Relaxed structures from a DFT study of an O vacancy near the interface of monoclinic HfO2(001) on amorphous SiO2

They can include metastable forms and reference structures, such as a clean host or a free molecule. Learned potentials proposed many of the starting structures, and made any amorphous part.

A reaction's end (HHf50O177Si39, charge +1), relaxed in r2SCAN:
267
Lattice="11.4649 0 0 0.1224 11.5557 0 0 0 26.6217" pbc="T T T"
O 0.526 4.08 0.04
O 10.48 1.837 0.096
O 2.876 8.646 0.077
O 7.938 8.848 0.117
O 3.439 11.322 0.09
O 1.171 6.734 0.201
O 6.129 4.166 0.297
O 2.77 2.296 0.506
O 9.643 5.291 0.537
O 0.583 9.31 0.501
O 7.443 0.265 0.612
O 5.462 7.036 0.72
Hf 5.672 11.409 0.679
Hf 3.556 6.787 0.92
Hf 9.993 9.018 0.968
Hf 0.77 2.236 1.206
Hf 7.745 4.495 1.224
Hf 9.115 0.787 1.391
Hf 4.707 3.193 1.372
Hf 2.398 10.098 1.535
Hf 0.126 5.584 1.567
Hf 6.82 7.996 1.669
O 1.181 0.314 1.772
O 8.295 2.69 1.806
O 3.605 4.913 1.753
O 5.872 9.747 1.916
O 10.628 7.357 2.004
O 5.461 1.454 2.36
O 10.12 10.693 2.4
O 0.904 3.775 2.534
O 7.739 6.17 2.45
O 3.279 8.356 2.556
O 10.804 1.751 2.735
O 8.609 8.669 2.732
O 6.289 4.03 2.819
O 1.656 6.272 2.828
O 3.848 10.963 2.78
O 3.525 2.852 3.22
O 10.317 5.116 3.228
O 8.117 0.548 3.285
O 1.232 9.734 3.263
O 5.861 7.567 3.475
Hf 0.206 0.004 3.639
Hf 7.135 2.298 3.673
Hf 2.612 4.62 3.682
Hf 9.483 6.965 3.701
Hf 4.827 9.344 3.741
Hf 3.971 1.058 4.016
Hf 10.849 3.358 4.14
Hf 1.757 7.932 4.106
Hf 8.662 10.299 4.094
Hf 6.316 5.692 4.16
O 1.931 0.784 4.408
O 8.847 3.035 4.509
O 4.317 5.381 4.484
O 6.656 9.967 4.519
O 11.21 7.558 4.571
O 5.858 1.321 5.028
O 10.536 10.553 5.046
O 1.299 3.634 5.096
O 8.209 5.926 5.104
O 3.623 8.241 5.144
O 11.142 1.47 5.333
O 6.592 3.789 5.387
O 2.051 6.075 5.415
O 8.93 8.394 5.394
O 4.373 10.72 5.35
O 3.591 2.056 5.897
O 1.349 8.985 5.911
O 8.272 11.287 5.943
O 10.49 4.392 5.957
O 5.95 6.634 6.051
Hf 1.59 1.747 6.268
Hf 8.472 4.069 6.334
Hf 10.839 8.613 6.332
Hf 6.284 10.935 6.303
Hf 3.918 6.339 6.355
Hf 9.904 0.428 6.691
Hf 5.317 2.743 6.701
Hf 3.085 9.65 6.705
Hf 0.766 5.06 6.777
Hf 7.679 7.379 6.795
O 2.164 11.454 7.04
O 8.974 2.24 7.133
O 4.371 4.533 7.14
O 11.316 6.86 7.242
O 10.896 10.289 7.643
O 6.216 1.05 7.661
O 1.653 3.357 7.709
O 3.993 7.955 7.749
O 8.555 5.678 7.77
O 0.109 1.288 7.946
O 4.848 10.495 7.908
O 7.022 3.631 7.993
O 2.444 5.918 8.042
O 9.356 8.214 8.037
O 8.807 0.069 8.513
O 4.282 2.425 8.539
O 2.025 9.297 8.504
O 11.145 4.702 8.622
O 6.671 7.069 8.691
Hf 7.915 1.882 8.896
Hf 5.552 8.77 8.873
Hf 1.132 11.128 8.866
Hf 3.321 4.205 8.971
Hf 10.223 6.505 9.062
Hf 4.731 0.606 9.282
Hf 9.501 9.876 9.308
Hf 0.168 2.89 9.369
Hf 7.101 5.204 9.425
Hf 2.46 7.539 9.461
O 2.747 0.225 9.671
O 7.457 9.328 9.778
O 9.643 2.417 9.877
O 5.098 4.895 9.856
O 0.512 7.099 9.935
H 7.718 8.467 10.152
O 11.3 10.126 10.192
O 6.618 0.805 10.264
O 2.031 3.156 10.3
O 8.963 5.359 10.392
O 4.403 7.712 10.378
O 0.482 0.979 10.54
O 7.328 3.287 10.528
O 5.216 10.198 10.5
O 2.824 5.584 10.639
O 9.666 7.908 10.724
O 4.342 1.611 11.065
O 2.111 8.833 11.118
O 8.977 10.941 11.097
O 11.259 3.86 11.26
Hf 2.331 1.197 11.534
O 6.721 6.126 11.523
Hf 9.223 3.622 11.586
Hf 4.709 5.903 11.635
Hf 0.111 8.233 11.731
Hf 7.069 10.491 11.669
Hf 6.146 2.192 11.802
Hf 10.758 11.544 11.834
Hf 3.872 9.448 11.882
Hf 1.561 4.574 12.043
O 7.537 8.75 12.346
O 3.064 11.131 12.343
Hf 8.418 6.995 12.441
O 5.019 3.845 12.491
O 1.466 6.866 12.576
O 10.986 9.831 12.691
O 9.659 1.649 12.808
O 2.555 2.875 12.845
O 7.242 0.66 12.896
O 7.626 3.065 13.047
O 4.012 7.711 12.998
O 0.722 0.642 13.131
O 9.361 4.935 13.096
O 5.479 10.505 13.102
O 10.489 7.062 13.194
O 3.296 5.389 13.275
O 4.795 1.586 13.606
Si 4.009 3.09 13.554
Si 2.721 6.882 13.598
Si 8.274 1.709 13.669
O 0.485 4.764 13.668
Si 10.6 5.567 13.962
Si 5.037 0.043 14.263
O 1.598 9.818 14.257
O 8.068 6.929 14.39
Si 0.844 11.29 14.466
O 10.79 11.04 15.03
O 3.885 3.506 15.061
O 2.297 7.403 15.071
O 3.926 11.028 15.088
O 8.215 1.682 15.286
O 6.152 0.247 15.398
Si 1.6 8.798 15.539
O 8.949 9.138 15.527
O 10.399 5.378 15.555
O 1.529 0.415 15.714
Si 8.235 7.687 15.795
O 11.51 8.653 15.938
Si 10.342 9.797 15.992
Si 6.896 1.393 16.25
Si 2.903 11.123 16.324
O 6.005 2.749 16.42
O 6.774 7.859 16.431
Si 4.61 3.591 16.493
O 2.432 9.6 16.689
O 4.784 5.171 16.761
O 9.07 6.942 16.992
Si 10.276 5.871 17.094
O 3.544 2.978 17.526
O 10.222 10.358 17.483
O 3.426 0.327 17.578
O 0.196 6.567 17.556
O 7.205 0.796 17.716
O 4.578 7.721 17.664
Si 6.086 8.332 17.799
Si 4.223 6.153 17.931
O 6.323 9.92 17.86
O 2.648 5.98 18.134
O 10.019 4.721 18.246
Si 3.089 1.7 18.389
O 1.512 1.715 18.703
Si 7.034 11.09 18.726
Si 1.231 6.377 18.778
Si 10.069 10.599 19.062
O 5.02 5.66 19.247
O 6.665 7.719 19.198
O 10.748 0.387 19.445
O 8.473 10.694 19.374
O 1.368 7.739 19.615
O 3.99 1.74 19.71
Si 10.725 4.403 19.709
O 0.67 5.203 19.736
Si 0.391 1.482 19.855
O 10.765 9.386 19.884
O 5.944 11.379 19.88
O 11.026 2.851 19.991
Si 6.167 6.445 20.063
O 7.415 5.478 20.339
Si 0.743 8.934 20.48
O 1.825 10.152 20.453
Si 4.828 0.789 20.703
O 9.82 4.879 20.967
O 1.186 1.023 21.214
O 5.859 1.708 21.527
O 5.475 6.828 21.489
O 3.681 0.004 21.577
Si 8.346 5.022 21.579
Si 2.197 11.256 21.596
O 5.233 4.193 21.972
O 0.55 8.49 22.032
O 7.762 3.599 22.158
Si 6.26 3.005 22.376
Si 5.034 5.695 22.557
O 8.3 6.185 22.734
O 1.704 10.618 23.029
O 3.536 5.816 23.086
Si 0.74 9.332 23.399
O 6.061 2.491 23.911
O 5.984 5.814 23.865
Si 7.374 6.589 24.018
O 10.766 9.797 23.955
O 10.116 0.691 24.322
O 1.685 4.695 24.344
O 7.096 8.153 24.277
O 11.23 2.976 24.403
Si 3.202 5.171 24.541
O 8.265 10.405 24.5
O 3.527 1.42 24.58
O 1.329 8.395 24.581
O 10.679 5.488 24.753
Si 9.796 10.756 24.797
Si 4.799 2.429 24.894
O 4.111 3.88 24.936
Si 0.315 4.354 25.049
Si 11.08 1.604 25.194
Si 7.262 9.408 25.299
O 8.113 6.012 25.353
O 1.115 1.065 25.669
O 3.442 6.221 25.69
O 5.928 10.188 25.731
Si 9.668 6.204 25.783
Si 2.751 1.089 25.967
O 10.127 7.714 26.008
Si 1.375 8.214 26.178
O 5.205 1.827 26.369
O 9.964 10.765 26.42

A reaction's end (HHf50O177Si39, charge +1), relaxed in HSE06:
267
Lattice="11.4649 0 0 0.1224 11.5557 0 0 0 26.6217" pbc="T T T"
O 10.484 1.833 0.114
O 0.525 4.081 0.054
O 2.875 8.651 0.086
O 7.948 8.841 0.114
O 3.443 11.33 0.098
O 1.186 6.741 0.223
O 6.155 4.159 0.319
O 2.781 2.303 0.525
O 9.634 5.295 0.529
O 0.587 9.309 0.512
O 7.448 0.268 0.634
O 5.465 7.048 0.721
Hf 5.683 11.408 0.677
Hf 3.561 6.795 0.919
Hf 9.999 9.015 0.97
Hf 0.778 2.235 1.218
Hf 7.759 4.489 1.251
Hf 9.122 0.781 1.412
Hf 4.715 3.204 1.387
Hf 2.394 10.103 1.544
Hf 0.129 5.586 1.578
Hf 6.824 7.998 1.671
O 1.183 0.316 1.786
O 8.297 2.679 1.836
O 3.622 4.928 1.772
O 5.883 9.75 1.925
O 10.625 7.352 2.013
O 5.464 1.467 2.381
O 10.12 10.691 2.413
O 0.906 3.778 2.545
O 7.74 6.172 2.467
O 3.275 8.362 2.565
O 10.813 1.747 2.743
O 8.613 8.666 2.736
O 6.302 4.032 2.833
O 1.652 6.27 2.845
O 3.855 10.966 2.773
O 3.533 2.864 3.224
O 10.318 5.111 3.229
O 8.12 0.536 3.31
O 1.243 9.742 3.276
O 5.855 7.566 3.465
Hf 0.203 0.001 3.652
Hf 7.146 2.295 3.673
Hf 2.618 4.63 3.696
Hf 9.497 6.961 3.701
Hf 4.824 9.344 3.737
Hf 3.949 1.062 4.014
Hf 1.76 7.935 4.124
Hf 8.655 10.282 4.114
Hf 10.864 3.352 4.153
Hf 6.308 5.699 4.168
O 1.931 0.799 4.409
O 8.857 3.028 4.509
O 4.325 5.382 4.506
O 6.645 9.952 4.549
O 11.216 7.569 4.573
O 5.869 1.277 5.05
O 1.306 3.642 5.105
O 8.213 5.913 5.125
O 10.525 10.55 5.054
O 3.637 8.255 5.158
O 11.155 1.46 5.341
O 4.356 10.736 5.333
O 6.6 3.764 5.385
O 2.068 6.084 5.425
O 8.935 8.369 5.394
O 3.607 2.058 5.895
O 1.363 8.976 5.925
O 10.498 4.378 5.961
O 5.966 6.664 6.042
O 8.264 11.243 5.977
Hf 6.247 11.074 6.243
Hf 1.598 1.745 6.283
Hf 8.487 4.027 6.337
Hf 10.851 8.621 6.345
Hf 3.927 6.37 6.376
Hf 9.91 0.411 6.721
Hf 5.307 2.785 6.733
Hf 3.102 9.654 6.735
Hf 0.772 5.067 6.79
Hf 7.749 7.271 6.784
O 2.171 11.454 7.048
O 8.963 2.217 7.125
H 6.751 9.069 7.119
O 4.387 4.561 7.163
O 11.31 6.861 7.242
O 6.206 1.085 7.662
O 1.656 3.362 7.712
O 10.889 10.27 7.651
O 8.582 5.645 7.759
O 4.029 7.972 7.763
O 0.114 1.286 7.942
O 4.924 10.47 7.879
O 7.033 3.634 7.996
O 2.455 5.929 8.044
O 9.333 8.193 8.023
O 8.854 0.093 8.534
O 4.274 2.439 8.542
O 2.036 9.305 8.511
O 11.163 4.713 8.622
O 6.687 7.055 8.649
Hf 7.922 1.875 8.909
Hf 1.099 11.117 8.878
Hf 3.321 4.219 8.986
Hf 5.64 8.772 8.988
Hf 10.24 6.514 9.077
Hf 4.713 0.601 9.284
Hf 0.166 2.896 9.377
Hf 9.391 9.829 9.36
Hf 7.097 5.205 9.451
Hf 2.486 7.554 9.469
O 7.375 9.574 9.643
O 2.727 0.246 9.656
O 9.644 2.447 9.862
O 5.098 4.895 9.868
O 0.534 7.101 9.928
O 6.593 0.842 10.249
O 11.272 10.137 10.202
O 2.026 3.184 10.307
O 8.966 5.379 10.389
O 4.442 7.738 10.391
O 0.479 0.99 10.538
O 7.341 3.293 10.532
O 5.125 10.226 10.506
O 2.844 5.606 10.647
O 9.701 7.921 10.717
O 4.329 1.617 11.053
O 2.122 8.821 11.118
O 8.974 10.929 11.132
O 11.256 3.865 11.252
Hf 2.328 1.209 11.525
O 6.718 6.103 11.507
Hf 9.223 3.62 11.594
Hf 7.058 10.468 11.581
Hf 4.713 5.9 11.655
Hf 0.119 8.243 11.724
Hf 6.134 2.198 11.801
Hf 10.763 11.527 11.831
Hf 3.86 9.464 11.921
Hf 1.553 4.589 12.047
O 7.483 8.739 12.297
O 3.031 11.139 12.337
Hf 8.409 7.028 12.386
O 5.01 3.854 12.496
O 1.465 6.858 12.582
O 11.007 9.829 12.705
O 9.637 1.647 12.784
O 2.547 2.883 12.843
O 7.214 0.666 12.865
O 7.618 3.063 13.04
O 4.011 7.681 12.99
O 0.7 0.644 13.137
O 9.337 4.948 13.081
O 5.466 10.51 13.077
O 10.483 7.062 13.165
O 3.282 5.373 13.287
O 4.787 1.595 13.586
Si 8.254 1.696 13.646
Si 3.997 3.099 13.554
Si 2.718 6.87 13.601
O 0.456 4.764 13.65
Si 10.576 5.576 13.941
Si 5.043 0.05 14.236
O 1.608 9.82 14.259
O 8.071 6.957 14.351
Si 0.837 11.284 14.464
O 3.889 3.493 15.066
O 2.31 7.411 15.067
O 3.932 11.045 15.067
O 10.797 11.025 15.051
O 8.206 1.674 15.264
O 6.147 0.255 15.376
O 10.396 5.377 15.534
Si 1.618 8.804 15.538
O 8.973 9.117 15.547
O 1.53 0.414 15.701
Si 8.231 7.675 15.773
O 11.538 8.653 15.953
Si 10.359 9.78 16.009
Si 6.896 1.389 16.237
Si 2.911 11.131 16.301
O 6.008 2.744 16.427
O 6.774 7.868 16.413
Si 4.612 3.582 16.498
O 2.459 9.607 16.675
O 4.772 5.162 16.766
O 9.036 6.896 16.97
Si 10.255 5.845 17.076
O 3.547 2.973 17.532
O 10.237 10.331 17.502
O 3.424 0.333 17.559
O 0.159 6.556 17.559
O 7.204 0.778 17.695
O 4.58 7.708 17.65
Si 6.087 8.317 17.787
Si 4.203 6.15 17.924
O 6.321 9.902 17.878
O 2.625 5.998 18.118
O 10.014 4.683 18.218
Si 3.085 1.693 18.382
O 1.511 1.704 18.698
Si 7.035 11.084 18.719
Si 1.204 6.367 18.77
Si 10.068 10.591 19.072
O 4.981 5.657 19.248
O 6.66 7.687 19.18
O 10.747 0.378 19.446
O 8.473 10.696 19.371
O 1.328 7.717 19.627
O 3.98 1.721 19.706
Si 10.714 4.379 19.684
O 0.655 5.181 19.717
Si 0.392 1.469 19.85
O 10.751 9.387 19.916
O 5.956 11.389 19.876
O 11.027 2.835 19.987
Si 6.144 6.428 20.049
O 7.38 5.446 20.323
Si 0.727 8.917 20.494
O 1.821 10.121 20.46
Si 4.823 0.779 20.697
O 9.795 4.859 20.929
O 1.189 0.999 21.203
O 5.835 1.705 21.533
O 5.462 6.82 21.476
Si 8.328 5.006 21.552
Si 2.198 11.234 21.588
O 3.803 11.538 21.564
O 5.232 4.191 21.992
O 0.541 8.479 22.049
O 7.753 3.588 22.152
Si 6.254 2.996 22.378
Si 5.034 5.698 22.557
O 8.293 6.183 22.691
O 1.709 10.606 23.025
O 3.539 5.811 23.097
Si 0.742 9.329 23.405
O 6.064 2.478 23.913
O 5.992 5.845 23.853
Si 7.391 6.603 23.984
O 10.775 9.804 23.966
O 10.132 0.693 24.34
O 7.122 8.167 24.258
O 11.22 2.982 24.424
O 1.707 4.657 24.362
Si 3.215 5.162 24.549
O 8.276 10.414 24.507
O 3.53 1.433 24.596
O 1.329 8.401 24.595
O 10.714 5.5 24.765
Si 9.806 10.76 24.806
Si 4.809 2.43 24.903
O 4.139 3.886 24.95
Si 0.328 4.351 25.063
Si 11.084 1.612 25.214
O 8.143 6.025 25.306
Si 7.277 9.408 25.296
O 1.125 1.094 25.696
O 3.437 6.214 25.698
O 5.946 10.185 25.738
Si 9.681 6.206 25.775
Si 2.764 1.103 25.985
O 10.145 7.709 26.023
Si 1.377 8.216 26.188
O 5.206 1.829 26.38
O 9.966 10.763 26.429

A reaction's end (HHf50O177Si39, charge +1), relaxed in HSE06:
267
Lattice="11.4649 0 0 0.1224 11.5557 0 0 0 26.6217" pbc="T T T"
O 10.486 1.841 0.109
O 0.523 4.091 0.054
O 2.874 8.653 0.088
O 7.941 8.846 0.116
O 3.442 11.335 0.093
O 1.18 6.747 0.223
O 6.142 4.154 0.31
O 2.778 2.309 0.514
O 9.634 5.303 0.533
O 0.585 9.315 0.511
O 7.449 0.265 0.634
Hf 5.684 11.413 0.662
O 5.461 7.03 0.752
Hf 3.55 6.794 0.929
Hf 9.997 9.024 0.971
Hf 0.776 2.245 1.215
Hf 7.751 4.494 1.231
Hf 9.123 0.793 1.404
Hf 4.704 3.197 1.375
Hf 2.396 10.114 1.541
Hf 0.122 5.596 1.582
Hf 6.819 8.009 1.675
O 1.184 0.327 1.78
O 8.294 2.692 1.814
O 3.619 4.924 1.776
O 5.852 9.745 1.898
O 10.617 7.361 2.017
O 5.463 1.47 2.366
O 10.117 10.697 2.407
O 0.897 3.788 2.545
O 7.731 6.167 2.471
O 3.276 8.372 2.564
O 10.811 1.757 2.738
O 8.608 8.669 2.742
O 6.293 4.04 2.823
O 1.664 6.277 2.834
O 3.846 10.976 2.785
O 3.527 2.862 3.219
O 10.312 5.127 3.239
O 8.139 0.563 3.303
O 1.239 9.749 3.266
O 5.868 7.58 3.487
Hf 0.209 0.015 3.651
Hf 7.134 2.293 3.671
Hf 2.614 4.623 3.69
Hf 9.492 6.973 3.714
Hf 4.821 9.364 3.733
Hf 3.966 1.069 4.029
Hf 6.305 5.682 4.127
Hf 1.763 7.95 4.108
Hf 8.666 10.304 4.107
Hf 10.847 3.357 4.154
O 1.933 0.797 4.413
O 8.831 3.057 4.506
O 4.316 5.4 4.522
O 6.652 10.013 4.482
O 11.222 7.58 4.562
O 5.864 1.334 5.038
O 1.288 3.644 5.104
O 10.544 10.566 5.051
O 8.145 5.967 5.155
O 3.639 8.244 5.159
O 11.146 1.477 5.337
O 4.378 10.729 5.348
O 6.576 3.834 5.394
O 2.02 6.077 5.42
O 8.969 8.396 5.404
O 3.592 2.071 5.894
O 1.379 8.98 5.912
O 10.47 4.396 5.953
O 8.274 11.245 5.967
O 5.897 6.821 6.053
H 5.792 7.821 6.106
Hf 1.593 1.74 6.283
Hf 8.464 4.047 6.347
Hf 10.889 8.633 6.341
Hf 6.279 10.946 6.298
Hf 3.802 6.333 6.401
Hf 9.909 0.42 6.718
Hf 5.316 2.756 6.719
Hf 3.118 9.655 6.745
Hf 0.734 5.048 6.799
Hf 7.848 7.36 6.861
O 2.164 11.448 7.044
O 8.955 2.228 7.116
O 4.395 4.568 7.154
O 11.306 6.86 7.245
O 10.884 10.274 7.649
O 6.204 1.05 7.652
O 1.646 3.352 7.711
O 8.593 5.638 7.791
O 3.985 7.934 7.765
O 0.11 1.281 7.942
O 4.873 10.476 7.908
O 7.023 3.627 7.993
O 2.425 5.902 8.04
O 9.36 8.191 8.042
O 8.857 0.101 8.531
O 4.278 2.432 8.528
O 2.023 9.301 8.506
O 11.155 4.7 8.627
O 6.709 7.044 8.661
Hf 7.916 1.877 8.905
Hf 5.673 8.775 8.944
Hf 1.103 11.113 8.878
Hf 3.329 4.202 8.986
Hf 10.255 6.5 9.105
Hf 4.718 0.592 9.284
Hf 0.167 2.882 9.384
Hf 9.39 9.849 9.364
Hf 7.106 5.202 9.46
Hf 2.498 7.556 9.475
O 2.724 0.25 9.656
O 7.386 9.567 9.654
O 9.642 2.445 9.863
O 5.102 4.889 9.863
O 0.544 7.086 9.94
O 6.598 0.844 10.248
O 11.272 10.139 10.203
O 2.031 3.176 10.304
O 8.975 5.38 10.413
O 4.439 7.726 10.383
O 0.478 0.99 10.543
O 7.347 3.292 10.533
O 5.138 10.23 10.505
O 2.845 5.596 10.638
O 9.709 7.916 10.724
O 4.33 1.62 11.051
O 2.125 8.824 11.109
O 8.976 10.935 11.131
O 11.262 3.857 11.257
Hf 2.333 1.206 11.527
O 6.721 6.099 11.507
Hf 9.228 3.614 11.601
Hf 4.714 5.909 11.643
Hf 7.058 10.461 11.585
Hf 0.124 8.242 11.728
Hf 6.136 2.196 11.8
Hf 10.766 11.527 11.837
Hf 3.872 9.461 11.907
Hf 1.56 4.587 12.046
O 7.497 8.737 12.305
O 3.034 11.133 12.334
Hf 8.416 7.021 12.387
O 5.014 3.852 12.493
O 1.473 6.862 12.58
O 11.009 9.827 12.708
O 9.639 1.642 12.79
O 2.551 2.882 12.844
O 7.214 0.662 12.867
O 7.621 3.059 13.041
O 4.018 7.686 12.988
O 0.704 0.641 13.141
O 9.347 4.937 13.092
O 5.469 10.504 13.079
O 10.489 7.057 13.168
O 3.29 5.377 13.279
O 4.788 1.592 13.586
Si 8.254 1.692 13.648
Si 4.003 3.099 13.55
Si 2.727 6.873 13.598
O 0.469 4.767 13.652
Si 10.585 5.572 13.945
Si 5.044 0.047 14.235
O 1.609 9.818 14.261
O 8.077 6.948 14.354
Si 0.839 11.28 14.467
O 3.897 3.497 15.062
O 2.316 7.409 15.066
O 3.932 11.046 15.067
O 10.798 11.021 15.053
O 8.207 1.671 15.267
O 6.147 0.253 15.378
O 10.409 5.374 15.539
Si 1.622 8.801 15.538
O 8.976 9.111 15.55
O 1.529 0.409 15.707
Si 8.236 7.668 15.774
O 11.542 8.649 15.955
Si 10.362 9.776 16.01
Si 6.897 1.386 16.237
Si 2.913 11.127 16.302
O 6.009 2.741 16.429
O 6.779 7.861 16.415
Si 4.615 3.581 16.496
O 2.463 9.602 16.676
O 4.776 5.159 16.77
O 9.042 6.891 16.972
Si 10.263 5.843 17.08
O 3.546 2.97 17.526
O 10.241 10.328 17.503
O 3.425 0.329 17.561
O 0.165 6.555 17.565
O 7.207 0.776 17.697
O 4.585 7.707 17.653
Si 6.092 8.316 17.787
Si 4.209 6.149 17.927
O 6.326 9.901 17.875
O 2.631 5.995 18.125
O 10.021 4.682 18.223
Si 3.086 1.691 18.379
O 1.512 1.705 18.699
Si 7.039 11.082 18.718
Si 1.21 6.365 18.775
Si 10.072 10.59 19.073
O 6.665 7.691 19.182
O 4.989 5.658 19.251
O 10.75 0.378 19.447
O 8.476 10.695 19.372
O 1.335 7.716 19.631
O 3.983 1.722 19.702
Si 10.72 4.379 19.689
O 0.661 5.181 19.724
Si 0.395 1.468 19.851
O 10.756 9.387 19.918
O 5.958 11.386 19.875
O 11.031 2.834 19.992
Si 6.15 6.432 20.051
O 7.388 5.453 20.328
Si 0.732 8.917 20.495
O 1.827 10.121 20.461
Si 4.827 0.78 20.692
O 9.801 4.859 20.935
O 1.193 0.999 21.203
O 5.84 1.71 21.524
O 5.468 6.824 21.479
Si 8.334 5.008 21.556
Si 2.204 11.235 21.587
O 3.809 11.541 21.563
O 5.231 4.195 21.989
O 0.546 8.481 22.05
O 7.754 3.591 22.152
Si 6.254 3 22.372
Si 5.036 5.701 22.557
O 8.3 6.181 22.701
O 1.717 10.607 23.025
O 3.542 5.82 23.1
Si 0.749 9.333 23.404
O 6.06 2.48 23.906
O 5.994 5.842 23.854
Si 7.392 6.6 23.988
O 10.782 9.812 23.965
O 10.129 0.7 24.337
O 7.125 8.164 24.261
O 11.224 2.99 24.421
O 1.704 4.675 24.363
O 8.282 10.411 24.502
O 3.524 1.435 24.586
Si 3.215 5.17 24.55
O 1.332 8.404 24.595
O 10.708 5.505 24.765
Si 9.809 10.765 24.802
Si 4.804 2.432 24.892
O 4.133 3.887 24.944
Si 0.327 4.361 25.063
Si 11.085 1.618 25.208
O 8.138 6.024 25.316
Si 7.279 9.41 25.292
O 1.122 1.094 25.688
O 3.442 6.214 25.706
O 5.948 10.192 25.721
Si 9.678 6.213 25.778
Si 2.76 1.106 25.976
O 10.138 7.716 26.023
Si 1.377 8.222 26.189
O 5.201 1.826 26.367
O 9.967 10.769 26.425
